Relaxed structures from a DFT study of a free-standing (101) film of 8 cation layers cut from polar orthorhombic (Pca21) ZrO2; polar axis c, at +3% biaxial strain, bare

They can include metastable forms, forms that only their symmetry keeps from distorting, and reference structures, such as a clean host or a free molecule. Many lattices were held, and may come from another functional. Learned potentials proposed many of the starting structures, and made any amorphous part.

A bulk crystal (ZrO2), relaxed in r2SCAN+rVV10 with the lattice of the film's plane held:
{"group": "Pc", "cell": {"a": 5.095, "b": 5.214, "c": 5.296, "beta": 93.1}, "sites": [["O", "2a", 0.4053, 0.0595, 0.3648], ["O", "2a", 0.4983, 0.4757, 0.7133], ["O", "2a", 0.9048, 0.0582, 0.146], ["O", "2a", 0.9976, 0.4704, 0.7754], ["Zr", "2a", 0.2448, 0.2558, 0.0286], ["Zr", "2a", 0.7512, 0.2698, 0.4718]]}

A film (32 O and 16 Zr atoms), relaxed in r2SCAN+rVV10:
48
Lattice="5.2141 0 0 0 7.545 0 0 0 27.2" pbc="T T F"
O 4.751 3.013 6.978
O 2.211 1.953 7.248
O 2.315 6.007 7.19
Zr 0.874 4.314 7.547
Zr 1.293 0.188 7.561
O 5.037 6.086 7.559
Zr 3.691 2.325 8.624
O 5.207 0.969 8.906
O 2.414 4.093 8.9
Zr 3.579 5.856 9.014
O 2.471 0.105 9.187
O 5.028 4.044 9.324
O 4.895 6.483 10.521
O 2.723 2.254 10.62
Zr 1.063 0.394 10.88
Zr 1.4 3.852 10.913
O 2.479 5.657 10.912
O 0.179 2.136 11.339
O 2.499 0.322 12.392
O 0.169 4.543 12.421
Zr 3.903 5.906 12.428
Zr 3.719 2.005 12.617
O 2.622 3.762 12.73
O 5.115 0.047 12.819
O 2.761 6.001 14.147
O 4.972 2.531 14.167
Zr 1.393 0.028 14.345
Zr 1.241 3.928 14.413
O 2.462 1.844 14.498
O 0.219 5.671 14.763
O 5.17 0.428 15.807
O 2.765 4.088 15.921
Zr 3.946 2.119 16.1
Zr 3.842 5.842 16.084
O 2.544 7.443 16.214
O 0.16 3.598 16.43
O 2.354 2.085 17.612
Zr 1.139 0.169 17.74
O 5.171 5.985 17.744
O 4.799 1.535 18.031
Zr 1.479 3.965 18.047
O 2.621 5.684 18.039
Zr 3.431 1.586 19.503
Zr 4.07 5.49 19.506
O 1.786 0.527 19.55
O 0.369 4.221 19.633
O 2.994 3.6 19.687
O 4.231 7.315 20.222

A film (32 O and 16 Zr atoms), relaxed in r2SCAN+rVV10:
48
Lattice="5.2141 0 0 0 7.545 0 0 0 27.6" pbc="T T F"
O 2.028 6.116 7.02
O 4.85 3.137 7.219
O 2.322 1.9 7.6
Zr 1.24 0.231 7.782
Zr 0.893 4.545 7.765
O 4.9 6.191 7.927
Zr 3.779 2.509 8.839
O 2.451 4.289 9.117
O 5.108 1.022 9.182
Zr 3.704 5.951 9.543
O 2.228 7.376 9.494
O 5.083 4.161 9.63
O 2.609 2.237 10.785
O 4.98 6.571 10.964
Zr 1.082 0.576 11.158
Zr 1.41 3.904 11.172
O 2.7 5.481 11.398
O 0.081 2.251 11.589
O 2.527 0.321 12.647
O 0.16 4.615 12.711
Zr 4.008 6.059 12.903
Zr 3.736 2.006 12.955
O 2.409 3.502 13.103
O 5.156 0.227 13.178
O 2.549 5.899 14.423
O 5.017 2.624 14.497
Zr 1.128 4.121 14.646
Zr 1.402 0.068 14.697
O 2.767 1.512 14.89
O 5.133 5.807 14.955
O 2.687 3.875 16.012
O 0.096 0.649 16.203
Zr 4.015 2.222 16.43
Zr 3.689 5.549 16.441
O 2.373 7.101 16.635
O 5.214 3.889 16.816
O 2.477 1.964 17.972
Zr 1.096 0.173 18.058
O 4.832 6.296 18.105
O 2.494 5.109 18.419
O 5.058 1.836 18.486
Zr 1.171 3.616 18.763
O 2.292 7.483 19.676
Zr 3.5 1.582 19.837
Zr 3.844 5.897 19.818
O 4.925 4.226 19.998
O 2.241 2.99 20.382
O 4.634 0.009 20.58
